Relaxed structures from a DFT study of SiH2I2 adsorbed on bare TiN(100)

They can include metastable forms and reference structures, such as a clean host or a free molecule. Learned potentials proposed many of the starting structures, and made any amorphous part.

A slab (H2I2N52SiTi52), relaxed in r2SCAN+rVV10 with the first 52 atoms held:
109
Lattice="10.77 0 0 0 10.77 0 0 0 27" pbc="T T F"
N 0 0 5
Ti 2.071 0.414 5
N 4.142 0.828 5
Ti 6.213 1.243 5
N 8.285 1.657 5
Ti 10.356 2.071 5
N 1.657 2.485 5
Ti 3.728 2.9 5
N 5.799 3.314 5
Ti 7.87 3.728 5
N 9.941 4.142 5
Ti 1.243 4.557 5
N 3.314 4.971 5
Ti 5.385 5.385 5
N 7.456 5.799 5
Ti 9.527 6.213 5
N 0.828 6.628 5
Ti 2.9 7.042 5
N 4.971 7.456 5
Ti 7.042 7.87 5
N 9.113 8.285 5
Ti 0.414 8.699 5
N 2.485 9.113 5
Ti 4.557 9.527 5
N 6.628 9.941 5
Ti 8.699 10.356 5
Ti 0 0 7.112
N 2.071 0.414 7.112
Ti 4.142 0.828 7.112
N 6.213 1.243 7.112
Ti 8.285 1.657 7.112
N 10.356 2.071 7.112
Ti 1.657 2.485 7.112
N 3.728 2.9 7.112
Ti 5.799 3.314 7.112
N 7.87 3.728 7.112
Ti 9.941 4.142 7.112
N 1.243 4.557 7.112
Ti 3.314 4.971 7.112
N 5.385 5.385 7.112
Ti 7.456 5.799 7.112
N 9.527 6.213 7.112
Ti 0.828 6.628 7.112
N 2.9 7.042 7.112
Ti 4.971 7.456 7.112
N 7.042 7.87 7.112
Ti 9.113 8.285 7.112
N 0.414 8.699 7.112
Ti 2.485 9.113 7.112
N 4.557 9.527 7.112
Ti 6.628 9.941 7.112
N 8.699 10.356 7.112
N 10.768 0.001 9.244
Ti 2.063 0.413 9.222
N 4.145 0.831 9.243
Ti 6.233 1.262 9.222
Ti 10.329 2.069 9.22
N 1.656 2.487 9.243
Ti 3.749 2.91 9.228
N 5.8 3.314 9.237
Ti 7.854 3.717 9.239
N 9.938 4.141 9.249
Ti 1.252 4.559 9.231
N 3.318 4.97 9.25
Ti 5.395 5.368 9.229
Ti 9.518 6.204 9.229
N 0.828 6.624 9.244
Ti 2.906 7.032 9.236
N 4.974 7.455 9.243
Ti 7.046 7.861 9.224
N 9.113 8.285 9.242
Ti 0.415 8.696 9.227
N 2.486 9.111 9.24
Ti 4.555 9.531 9.22
N 6.628 9.944 9.242
Ti 8.698 10.373 9.22
N 8.283 1.659 9.264
N 7.458 5.795 9.253
Ti 10.762 0.006 11.246
Ti 4.136 0.817 11.231
Ti 1.655 2.489 11.229
Ti 9.934 4.136 11.249
Ti 0.828 6.62 11.239
Ti 4.979 7.472 11.24
Ti 9.114 8.281 11.231
Ti 2.485 9.11 11.234
Ti 6.634 9.952 11.237
N 6.203 1.234 11.344
N 10.371 2.075 11.319
N 3.707 2.88 11.332
Ti 5.803 3.284 11.34
N 7.872 3.731 11.343
Ti 3.325 4.976 11.296
N 5.384 5.406 11.271
Ti 7.457 5.811 11.311
N 7.046 7.887 11.339
N 8.703 10.337 11.316
N 2.068 0.414 11.375
Ti 8.289 1.657 11.413
N 1.242 4.553 11.378
N 9.533 6.216 11.375
N 2.902 7.048 11.38
N 0.415 8.697 11.375
N 4.556 9.53 11.373
H 3.85 4.919 13.477
Si 5.133 4.066 13.732
I 8.467 1.519 14.182
I 6.809 5.94 14.307
H 4.797 3.563 15.103

A slab (H2I2N52SiTi52), relaxed in rev-vdW-DF2 with the first 52 atoms held:
109
Lattice="10.7851 0 0 0 10.7851 0 0 0 27.0378" pbc="T T F"
N 0 0 5.007
Ti 2.074 0.415 5.007
N 4.148 0.829 5.007
Ti 6.222 1.245 5.007
N 8.297 1.659 5.007
Ti 10.37 2.074 5.007
N 1.659 2.489 5.007
Ti 3.733 2.904 5.007
N 5.807 3.319 5.007
Ti 7.881 3.733 5.007
N 9.955 4.148 5.007
Ti 1.245 4.563 5.007
N 3.319 4.978 5.007
Ti 5.393 5.393 5.007
N 7.466 5.807 5.007
Ti 9.54 6.222 5.007
N 0.829 6.637 5.007
Ti 2.904 7.052 5.007
N 4.978 7.466 5.007
Ti 7.052 7.881 5.007
N 9.126 8.297 5.007
Ti 0.415 8.711 5.007
N 2.489 9.126 5.007
Ti 4.563 9.54 5.007
N 6.637 9.955 5.007
Ti 8.711 10.37 5.007
Ti 0 0 7.122
N 2.074 0.415 7.122
Ti 4.148 0.829 7.122
N 6.222 1.245 7.122
Ti 8.297 1.659 7.122
N 10.37 2.074 7.122
Ti 1.659 2.489 7.122
N 3.733 2.904 7.122
Ti 5.807 3.319 7.122
N 7.881 3.733 7.122
Ti 9.955 4.148 7.122
N 1.245 4.563 7.122
Ti 3.319 4.978 7.122
N 5.393 5.393 7.122
Ti 7.466 5.807 7.122
N 9.54 6.222 7.122
Ti 0.829 6.637 7.122
N 2.904 7.052 7.122
Ti 4.978 7.466 7.122
N 7.052 7.881 7.122
Ti 9.126 8.297 7.122
N 0.415 8.711 7.122
Ti 2.489 9.126 7.122
N 4.563 9.54 7.122
Ti 6.637 9.955 7.122
N 8.711 10.37 7.122
Ti 2.074 0.415 9.234
Ti 6.219 1.266 9.234
Ti 10.366 2.071 9.229
Ti 3.75 2.907 9.236
Ti 7.859 3.754 9.239
Ti 1.243 4.563 9.231
Ti 5.416 5.378 9.242
N 7.467 5.807 9.25
Ti 9.517 6.236 9.242
Ti 2.905 7.052 9.231
Ti 7.074 7.86 9.239
Ti 0.398 8.708 9.236
Ti 4.567 9.544 9.229
Ti 8.714 10.349 9.234
N 10.783 -0.001 9.255
N 4.15 0.83 9.255
N 8.294 1.66 9.257
N 1.661 2.49 9.253
N 5.808 3.32 9.265
N 9.95 4.151 9.259
N 3.322 4.98 9.258
N 0.826 6.635 9.258
N 4.984 7.464 9.259
N 9.126 8.295 9.265
N 2.488 9.124 9.253
N 6.639 9.954 9.257
Ti 1.656 2.492 11.245
Ti 9.956 4.145 11.25
Ti 4.978 7.469 11.25
Ti 2.492 9.123 11.245
Ti 10.782 0.002 11.252
Ti 4.151 0.828 11.252
Ti 8.291 1.661 11.251
N 7.895 3.727 11.349
Ti 3.32 4.979 11.254
N 5.378 5.402 11.348
N 9.555 6.212 11.348
Ti 0.828 6.636 11.254
N 7.038 7.888 11.348
Ti 6.643 9.953 11.251
N 2.074 0.415 11.388
N 6.224 1.232 11.357
N 10.369 2.073 11.388
N 3.718 2.899 11.357
Ti 5.803 3.313 11.372
N 1.243 4.561 11.389
Ti 7.467 5.807 11.375
N 2.905 7.054 11.389
Ti 9.13 8.302 11.372
N 0.43 8.716 11.357
N 4.564 9.541 11.388
N 8.709 10.383 11.357
Si 7.465 5.808 14.043
I 5.829 3.377 14.218
I 9.101 8.24 14.218
H 8.456 5.141 14.955
H 6.471 6.478 14.95

A slab (H2I2N52SiTi52), relaxed in vdW-DF2 with the first 52 atoms held:
109
Lattice="11.0371 0 0 0 11.0371 0 0 0 27.6696" pbc="T T F"
N 0 0 5.124
Ti 2.122 0.424 5.124
N 4.245 0.849 5.124
Ti 6.367 1.274 5.124
N 8.491 1.698 5.124
Ti 10.613 2.122 5.124
N 1.698 2.547 5.124
Ti 3.821 2.972 5.124
N 5.943 3.396 5.124
Ti 8.065 3.821 5.124
N 10.188 4.245 5.124
Ti 1.274 4.67 5.124
N 3.396 5.094 5.124
Ti 5.519 5.519 5.124
N 7.641 5.943 5.124
Ti 9.763 6.367 5.124
N 0.849 6.792 5.124
Ti 2.972 7.217 5.124
N 5.094 7.641 5.124
Ti 7.217 8.065 5.124
N 9.339 8.491 5.124
Ti 0.424 8.915 5.124
N 2.547 9.339 5.124
Ti 4.67 9.763 5.124
N 6.792 10.188 5.124
Ti 8.915 10.613 5.124
Ti 0 0 7.288
N 2.122 0.424 7.288
Ti 4.245 0.849 7.288
N 6.367 1.274 7.288
Ti 8.491 1.698 7.288
N 10.613 2.122 7.288
Ti 1.698 2.547 7.288
N 3.821 2.972 7.288
Ti 5.943 3.396 7.288
N 8.065 3.821 7.288
Ti 10.188 4.245 7.288
N 1.274 4.67 7.288
Ti 3.396 5.094 7.288
N 5.519 5.519 7.288
Ti 7.641 5.943 7.288
N 9.763 6.367 7.288
Ti 0.849 6.792 7.288
N 2.972 7.217 7.288
Ti 5.094 7.641 7.288
N 7.217 8.065 7.288
Ti 9.339 8.491 7.288
N 0.424 8.915 7.288
Ti 2.547 9.339 7.288
N 4.67 9.763 7.288
Ti 6.792 10.188 7.288
N 8.915 10.613 7.288
Ti 10.606 2.117 9.444
Ti 1.272 4.67 9.446
Ti 2.973 7.216 9.447
Ti 4.677 9.769 9.444
N 11.035 -0.001 9.48
Ti 2.123 0.424 9.45
N 4.247 0.849 9.479
Ti 6.364 1.305 9.455
N 8.488 1.7 9.483
N 1.699 2.549 9.479
Ti 3.844 2.977 9.457
N 5.944 3.399 9.49
Ti 8.035 3.852 9.467
N 10.182 4.247 9.485
N 3.401 5.097 9.483
Ti 5.551 5.499 9.47
N 7.641 5.943 9.474
Ti 9.731 6.387 9.47
N 0.845 6.789 9.483
N 5.1 7.639 9.485
Ti 7.247 8.034 9.467
N 9.338 8.488 9.49
Ti 0.401 8.91 9.457
N 2.546 9.337 9.479
N 6.794 10.186 9.483
Ti 8.918 10.581 9.455
Ti -0.001 0.007 11.519
Ti 4.246 0.842 11.519
Ti 8.486 1.698 11.516
Ti 1.697 2.552 11.512
Ti 10.193 4.237 11.514
Ti 3.396 5.098 11.521
Ti 0.849 6.788 11.521
Ti 5.089 7.648 11.514
Ti 2.548 9.334 11.512
Ti 6.796 10.188 11.516
N 2.123 0.424 11.641
N 6.37 1.26 11.61
N 10.613 2.122 11.642
N 3.804 2.966 11.609
N 8.08 3.813 11.609
N 1.273 4.667 11.643
N 5.504 5.529 11.609
N 9.779 6.357 11.609
N 2.972 7.219 11.643
N 7.202 8.073 11.609
N 0.441 8.92 11.609
N 4.669 9.764 11.642
N 8.913 10.627 11.61
Ti 5.935 3.383 11.668
Ti 7.642 5.943 11.685
Ti 9.348 8.504 11.67
Si 7.643 5.944 14.404
I 5.926 3.398 14.59
I 9.358 8.496 14.589
H 8.627 5.283 15.31
H 6.661 6.609 15.31
